Relaxed structures from a DFT study of benzene adsorbed on hydroxylated monoclinic ZrO2(-111), with 4.5 bridging OH per nm²

They can include metastable forms and reference structures, such as a clean host or a free molecule. Learned potentials proposed many of the starting structures, and made any amorphous part.

A slab (C6H18O78Zr36), relaxed in r2SCAN+rVV10 with the first 45 atoms held:
138
Lattice="11.9703 0 0 -4.9808 11.1149 0 0 0 31" pbc="T T F"
H 0.136 2.003 5.001
H 6.455 5.707 5.001
H 0.808 9.414 5
H 7.439 2.711 5.131
H 1.79 6.416 5.131
H -3.862 10.115 5.135
O -0.314 2.757 5.399
O 6.005 6.461 5.4
O 0.357 10.167 5.4
O 7.946 3.331 5.665
O 2.297 7.037 5.664
O -3.355 10.739 5.665
O 10.665 0.424 6.316
O 5.014 4.129 6.315
O -0.636 7.834 6.316
O 4.149 0.677 6.63
O 8.146 0.699 6.563
Zr 9.684 2.355 6.648
O -1.501 4.382 6.631
O 2.496 4.404 6.561
Zr 4.033 6.059 6.648
O -3.155 8.109 6.562
O 4.819 8.087 6.63
Zr -1.617 9.764 6.647
Zr 3.741 2.632 7.046
Zr -1.91 6.337 7.046
Zr 4.411 10.042 7.046
Zr 6.226 0.108 7.101
Zr 0.575 3.813 7.1
Zr 6.894 7.518 7.101
O 1.75 2.014 7.175
O 8.07 5.719 7.178
O 2.42 9.424 7.178
Zr 0.501 0.4 7.405
Zr 6.821 4.106 7.405
Zr 1.17 7.811 7.405
O 5.89 2.14 7.743
O 0.24 5.845 7.743
O 6.559 9.55 7.743
O -0.659 2.231 8.026
O 5.661 5.936 8.027
O 0.011 9.641 8.027
O 8.57 3.07 8.241
O 2.919 6.775 8.241
O -2.731 10.48 8.24
O 3.797 3.009 8.989
O -1.852 6.72 8.986
O 4.466 10.422 8.993
O 6.69 0.197 9.323
O 1.036 3.898 9.315
O 7.352 7.609 9.319
O 0.242 0.317 9.545
O 6.561 4.018 9.546
O 0.912 7.725 9.547
Zr 5.564 2.029 9.845
Zr -0.087 5.734 9.843
Zr 6.225 9.446 9.853
O 4.248 0.464 10.01
O -1.404 4.17 10.007
O 4.915 7.875 10.02
Zr -0.283 2.34 10.167
Zr 6.036 6.046 10.169
Zr 0.39 9.751 10.17
Zr 8.62 3.559 10.258
Zr 2.968 7.257 10.263
Zr -2.679 10.967 10.258
O 9.742 1.73 10.418
O 4.09 5.427 10.413
O -1.556 9.136 10.42
Zr 8.434 0.158 10.599
Zr 2.775 3.862 10.585
Zr -2.876 7.57 10.579
O 1.778 1.873 10.884
O 8.096 5.583 10.876
O 2.449 9.283 10.887
O 7.305 1.995 11.118
O 1.65 5.693 11.11
O -3.995 9.41 11.108
O 4.542 2.88 11.443
O -1.112 6.582 11.437
O 5.216 10.305 11.458
O -0.216 2.846 12.19
O 6.088 6.52 12.196
O 0.441 10.246 12.196
O 8.989 3.676 12.391
O 3.341 7.346 12.392
O -2.305 11.074 12.396
O 8.091 0.046 12.706
O 2.448 3.752 12.692
O -3.203 7.457 12.681
Zr 1.528 1.78 13.02
Zr 7.844 5.489 13.017
Zr 2.197 9.182 13.02
O 0.936 7.583 13.25
O 0.27 0.183 13.283
Zr 7.765 2.088 13.318
O 6.59 3.883 13.269
Zr 2.118 5.787 13.329
Zr -3.535 9.496 13.311
Zr 4.601 3.257 13.383
Zr -1.05 6.966 13.374
Zr 5.267 10.671 13.419
O 9.84 1.542 13.75
Zr -1.351 3.553 13.77
O 4.187 5.213 13.811
Zr 4.971 7.244 13.789
O -1.464 8.923 13.796
O 6.52 8.879 13.806
Zr -0.676 10.947 13.789
O 5.843 1.491 13.873
O 0.192 5.196 13.868
O 3.321 1.758 14.121
O -2.329 5.473 14.116
O 3.996 9.148 14.086
O 0.383 2.565 14.771
O 6.719 6.274 14.77
O 1.064 9.962 14.762
O 8.658 3.137 15.038
O 2.995 6.845 15.033
O -2.653 10.541 15.039
H 0.891 3.213 15.272
H 7.231 6.928 15.257
H 1.605 10.567 15.281
H 1.891 0.199 15.414
H 8.206 3.894 15.428
H 2.558 7.612 15.422
H 11.28 0.721 16.006
H 8.906 1.194 16.417
C 5.662 11.052 16.409
H 7.24 9.602 16.555
C 9.295 0.209 16.653
C 6.188 9.801 16.726
C 3.5 10.341 17.207
C 5.365 8.814 17.258
H 2.46 10.554 17.429
H 5.769 7.838 17.503
C 4.021 9.085 17.497
H 3.384 8.316 17.917

A slab (C6H18O78Zr36), relaxed in r2SCAN+rVV10 with the first 45 atoms held:
138
Lattice="11.9703 0 0 -4.9808 11.1149 0 0 0 31" pbc="T T F"
H 0.136 2.003 5.001
H 6.455 5.707 5.001
H 0.808 9.414 5
H 7.439 2.711 5.131
H 1.79 6.416 5.131
H -3.862 10.115 5.135
O -0.314 2.757 5.399
O 6.005 6.461 5.4
O 0.357 10.167 5.4
O 7.946 3.331 5.665
O 2.297 7.037 5.664
O -3.355 10.739 5.665
O 10.665 0.424 6.316
O 5.014 4.129 6.315
O -0.636 7.834 6.316
O 4.149 0.677 6.63
O 8.146 0.699 6.563
Zr 9.684 2.355 6.648
O -1.501 4.382 6.631
O 2.496 4.404 6.561
Zr 4.033 6.059 6.648
O -3.155 8.109 6.562
O 4.819 8.087 6.63
Zr -1.617 9.764 6.647
Zr 3.741 2.632 7.046
Zr -1.91 6.337 7.046
Zr 4.411 10.042 7.046
Zr 6.226 0.108 7.101
Zr 0.575 3.813 7.1
Zr 6.894 7.518 7.101
O 1.75 2.014 7.175
O 8.07 5.719 7.178
O 2.42 9.424 7.178
Zr 0.501 0.4 7.405
Zr 6.821 4.106 7.405
Zr 1.17 7.811 7.405
O 5.89 2.14 7.743
O 0.24 5.845 7.743
O 6.559 9.55 7.743
O -0.659 2.231 8.026
O 5.661 5.936 8.027
O 0.011 9.641 8.027
O 8.57 3.07 8.241
O 2.919 6.775 8.241
O -2.731 10.48 8.24
O 3.796 3.013 8.992
O -1.854 6.714 8.989
O 4.468 10.425 8.986
O 6.682 0.199 9.319
O 1.039 3.902 9.322
O 7.356 7.603 9.315
O 0.242 0.315 9.546
O 6.561 4.022 9.545
O 0.91 7.723 9.546
Zr -0.087 5.734 9.845
Zr 6.232 9.439 9.844
Zr 5.555 2.036 9.853
O 4.245 0.465 10.019
O -1.403 4.168 10.01
O 4.915 7.874 10.007
Zr -0.281 2.341 10.17
Zr 6.036 6.045 10.168
Zr 0.385 9.751 10.169
Zr 8.621 3.558 10.259
Zr 2.969 7.264 10.259
Zr -2.683 10.962 10.263
O 9.744 1.726 10.42
O 4.091 5.435 10.419
O -1.561 9.132 10.413
Zr 8.424 0.16 10.58
Zr 2.782 3.863 10.598
Zr -2.876 7.567 10.585
O 1.778 1.873 10.887
O 8.097 5.578 10.885
O 2.444 9.288 10.877
O 7.305 2 11.108
O 1.654 5.7 11.118
O -4.001 9.398 11.11
O -1.109 6.585 11.443
O 5.207 10.286 11.438
O 4.545 2.894 11.458
O -0.229 2.838 12.196
O 6.103 6.552 12.191
O 0.438 10.227 12.196
O 8.994 3.664 12.397
O 3.339 7.382 12.391
O -2.31 11.052 12.391
O 8.097 0.048 12.681
O 2.439 3.751 12.705
O -3.204 7.456 12.692
Zr 1.526 1.772 13.02
Zr 7.846 5.484 13.022
Zr 2.192 9.194 13.018
O 0.266 0.171 13.247
Zr 7.764 2.086 13.313
O 6.587 3.887 13.28
Zr 2.113 5.793 13.319
O 0.938 7.588 13.267
Zr -3.534 9.491 13.328
Zr 4.595 3.262 13.417
Zr -1.051 6.962 13.383
Zr 5.268 10.671 13.374
O 5.848 1.471 13.812
O 9.837 1.514 13.795
Zr -1.347 3.537 13.789
O 4.188 5.248 13.751
Zr 4.969 7.258 13.77
O -1.463 8.918 13.808
Zr -0.681 10.949 13.788
O 0.191 5.196 13.872
O 6.511 8.9 13.869
O 3.324 1.739 14.085
O -2.33 5.463 14.122
O 3.99 9.178 14.117
O 0.391 2.549 14.76
O 6.7 6.267 14.773
O 1.066 9.979 14.77
O 8.642 3.127 15.041
O 3.004 6.846 15.037
O -2.658 10.548 15.033
H 0.935 3.142 15.29
H 7.209 6.911 15.279
H 1.581 10.627 15.262
H 1.887 0.199 15.424
H 8.203 3.897 15.42
H 2.551 7.603 15.427
H 5.676 4.343 16.036
C 4.978 3.609 16.43
H 3.336 4.991 16.422
H 6.44 2.046 16.585
C 5.404 2.32 16.748
C 3.652 3.981 16.661
C 2.76 3.06 17.202
C 4.502 1.396 17.264
H 1.738 3.355 17.416
H 4.828 0.39 17.505
C 3.181 1.766 17.489
H 2.482 1.046 17.899

A slab (C6H18O78Zr36), relaxed in r2SCAN+rVV10 with the first 45 atoms held:
138
Lattice="11.9703 0 0 -4.9808 11.1149 0 0 0 31" pbc="T T F"
H 0.136 2.003 5.001
H 6.455 5.707 5.001
H 0.808 9.414 5
H 7.439 2.711 5.131
H 1.79 6.416 5.131
H -3.862 10.115 5.135
O -0.314 2.757 5.399
O 6.005 6.461 5.4
O 0.357 10.167 5.4
O 7.946 3.331 5.665
O 2.297 7.037 5.664
O -3.355 10.739 5.665
O 10.665 0.424 6.316
O 5.014 4.129 6.315
O -0.636 7.834 6.316
O 4.149 0.677 6.63
O 8.146 0.699 6.563
Zr 9.684 2.355 6.648
O -1.501 4.382 6.631
O 2.496 4.404 6.561
Zr 4.033 6.059 6.648
O -3.155 8.109 6.562
O 4.819 8.087 6.63
Zr -1.617 9.764 6.647
Zr 3.741 2.632 7.046
Zr -1.91 6.337 7.046
Zr 4.411 10.042 7.046
Zr 6.226 0.108 7.101
Zr 0.575 3.813 7.1
Zr 6.894 7.518 7.101
O 1.75 2.014 7.175
O 8.07 5.719 7.178
O 2.42 9.424 7.178
Zr 0.501 0.4 7.405
Zr 6.821 4.106 7.405
Zr 1.17 7.811 7.405
O 5.89 2.14 7.743
O 0.24 5.845 7.743
O 6.559 9.55 7.743
O -0.659 2.231 8.026
O 5.661 5.936 8.027
O 0.011 9.641 8.027
O 8.57 3.07 8.241
O 2.919 6.775 8.241
O -2.731 10.48 8.24
O 3.796 3.009 8.989
O -1.853 6.72 8.986
O 4.466 10.423 8.993
O 6.689 0.197 9.322
O 1.036 3.898 9.315
O 7.351 7.609 9.319
O 0.241 0.317 9.545
O 6.561 4.018 9.546
O 0.911 7.725 9.547
Zr 5.563 2.029 9.845
Zr -0.088 5.734 9.843
Zr 6.224 9.446 9.853
O 4.247 0.464 10.01
O -1.405 4.169 10.006
O 4.914 7.874 10.019
Zr -0.284 2.34 10.167
Zr 6.035 6.045 10.169
Zr 0.388 9.751 10.17
Zr 8.619 3.559 10.259
Zr 2.967 7.257 10.263
Zr -2.68 10.967 10.259
O 9.741 1.73 10.419
O 4.09 5.427 10.414
O -1.558 9.136 10.42
Zr 8.432 0.158 10.598
Zr 2.774 3.861 10.585
Zr -2.877 7.57 10.58
O 1.776 1.873 10.885
O 8.094 5.584 10.877
O 2.447 9.284 10.887
O 7.304 1.995 11.118
O 1.649 5.692 11.11
O -3.997 9.41 11.108
O 4.54 2.879 11.443
O -1.114 6.581 11.437
O 5.214 10.303 11.458
O -0.217 2.847 12.19
O 6.088 6.524 12.196
O 0.439 10.248 12.196
O 8.989 3.677 12.391
O 3.34 7.347 12.391
O -2.307 11.074 12.397
O 8.089 0.047 12.704
O 2.446 3.751 12.692
O -3.205 7.458 12.681
Zr 1.525 1.779 13.022
Zr 7.842 5.489 13.018
Zr 2.194 9.182 13.02
O 0.935 7.581 13.246
O 0.266 0.182 13.279
Zr 7.762 2.088 13.318
O 6.587 3.883 13.265
Zr 2.115 5.786 13.328
Zr -3.538 9.496 13.314
Zr 4.598 3.257 13.382
Zr -1.052 6.967 13.374
Zr 5.263 10.672 13.418
O 9.837 1.543 13.752
Zr -1.351 3.554 13.77
O 4.186 5.213 13.808
Zr 4.968 7.244 13.788
O -1.465 8.924 13.795
O 6.517 8.882 13.815
Zr -0.678 10.947 13.789
O 5.841 1.492 13.872
O 0.19 5.196 13.869
O 3.319 1.758 14.122
O -2.33 5.474 14.116
O 3.992 9.149 14.085
O 0.379 2.562 14.773
O 6.715 6.273 14.771
O 1.059 9.958 14.76
O 8.653 3.143 15.037
O 2.992 6.843 15.033
O -2.66 10.537 15.041
H 0.888 3.205 15.279
H 7.231 6.922 15.262
H 1.604 10.546 15.294
H 1.881 0.191 15.421
H 8.2 3.901 15.425
H 2.556 7.609 15.424
H 11.334 0.606 16.045
H 9.008 1.314 16.414
C 5.633 11.005 16.435
H 7.053 9.404 16.602
C 9.297 0.297 16.657
C 6.023 9.706 16.757
C 3.397 10.516 17.192
C 5.094 8.806 17.268
H 2.381 10.838 17.401
H 5.391 7.791 17.511
C 3.781 9.211 17.484
H 3.06 8.51 17.89

A slab (C6H18O78Zr36), relaxed in r2SCAN+rVV10 with the first 45 atoms held:
138
Lattice="11.9703 0 0 -4.9808 11.1149 0 0 0 31" pbc="T T F"
H 0.136 2.003 5.001
H 6.455 5.707 5.001
H 0.808 9.414 5
H 7.439 2.711 5.131
H 1.79 6.416 5.131
H -3.862 10.115 5.135
O -0.314 2.757 5.399
O 6.005 6.461 5.4
O 0.357 10.167 5.4
O 7.946 3.331 5.665
O 2.297 7.037 5.664
O -3.355 10.739 5.665
O 10.665 0.424 6.316
O 5.014 4.129 6.315
O -0.636 7.834 6.316
O 4.149 0.677 6.63
O 8.146 0.699 6.563
Zr 9.684 2.355 6.648
O -1.501 4.382 6.631
O 2.496 4.404 6.561
Zr 4.033 6.059 6.648
O -3.155 8.109 6.562
O 4.819 8.087 6.63
Zr -1.617 9.764 6.647
Zr 3.741 2.632 7.046
Zr -1.91 6.337 7.046
Zr 4.411 10.042 7.046
Zr 6.226 0.108 7.101
Zr 0.575 3.813 7.1
Zr 6.894 7.518 7.101
O 1.75 2.014 7.175
O 8.07 5.719 7.178
O 2.42 9.424 7.178
Zr 0.501 0.4 7.405
Zr 6.821 4.106 7.405
Zr 1.17 7.811 7.405
O 5.89 2.14 7.743
O 0.24 5.845 7.743
O 6.559 9.55 7.743
O -0.659 2.231 8.026
O 5.661 5.936 8.027
O 0.011 9.641 8.027
O 8.57 3.07 8.241
O 2.919 6.775 8.241
O -2.731 10.48 8.24
O 3.797 3.009 8.989
O -1.852 6.72 8.986
O 4.466 10.423 8.993
O 6.689 0.197 9.322
O 1.036 3.898 9.315
O 7.351 7.609 9.319
O 0.242 0.317 9.545
O 6.561 4.018 9.546
O 0.911 7.725 9.547
Zr 5.564 2.029 9.845
Zr -0.087 5.734 9.843
Zr 6.224 9.446 9.853
O 4.247 0.464 10.01
O -1.405 4.169 10.006
O 4.914 7.875 10.019
Zr -0.284 2.34 10.168
Zr 6.036 6.045 10.169
Zr 0.389 9.751 10.17
Zr 8.619 3.559 10.259
Zr 2.967 7.257 10.263
Zr -2.68 10.967 10.259
O 9.741 1.73 10.418
O 4.09 5.427 10.413
O -1.557 9.136 10.42
Zr 8.433 0.158 10.598
Zr 2.774 3.862 10.585
Zr -2.877 7.57 10.579
O 1.777 1.873 10.885
O 8.094 5.583 10.877
O 2.448 9.283 10.887
O 7.304 1.995 11.118
O 1.649 5.692 11.11
O -3.996 9.41 11.108
O 4.541 2.88 11.443
O -1.113 6.581 11.437
O 5.215 10.304 11.458
O -0.217 2.846 12.19
O 6.088 6.522 12.196
O 0.44 10.247 12.196
O 8.989 3.677 12.391
O 3.34 7.347 12.392
O -2.306 11.074 12.397
O 8.089 0.046 12.705
O 2.446 3.751 12.692
O -3.204 7.457 12.681
Zr 1.526 1.779 13.022
Zr 7.842 5.489 13.018
Zr 2.195 9.182 13.02
O 0.935 7.581 13.247
O 0.268 0.182 13.281
Zr 7.763 2.088 13.318
O 6.588 3.883 13.267
Zr 2.116 5.786 13.329
Zr -3.537 9.495 13.312
Zr 4.599 3.257 13.383
Zr -1.052 6.966 13.374
Zr 5.265 10.672 13.418
O 9.838 1.543 13.75
Zr -1.351 3.553 13.77
O 4.187 5.213 13.809
Zr 4.969 7.244 13.788
O -1.464 8.924 13.795
O 6.518 8.881 13.811
Zr -0.677 10.947 13.788
O 5.841 1.491 13.872
O 0.191 5.195 13.869
O 3.32 1.758 14.122
O -2.33 5.474 14.117
O 3.993 9.149 14.086
O 0.38 2.562 14.773
O 6.716 6.273 14.771
O 1.06 9.958 14.76
O 8.654 3.141 15.037
O 2.992 6.843 15.033
O -2.658 10.537 15.04
H 0.888 3.206 15.279
H 7.232 6.921 15.262
H 1.603 10.551 15.291
H 1.884 0.192 15.42
H 8.202 3.899 15.426
H 2.556 7.609 15.424
H 11.314 0.662 16.032
H 8.968 1.283 16.428
C 5.644 11.034 16.425
H 7.123 9.485 16.569
C 9.296 0.276 16.662
C 6.085 9.748 16.736
C 3.434 10.459 17.203
C 5.195 8.813 17.252
H 2.409 10.741 17.422
H 5.531 7.809 17.488
C 3.87 9.168 17.484
H 3.18 8.439 17.894
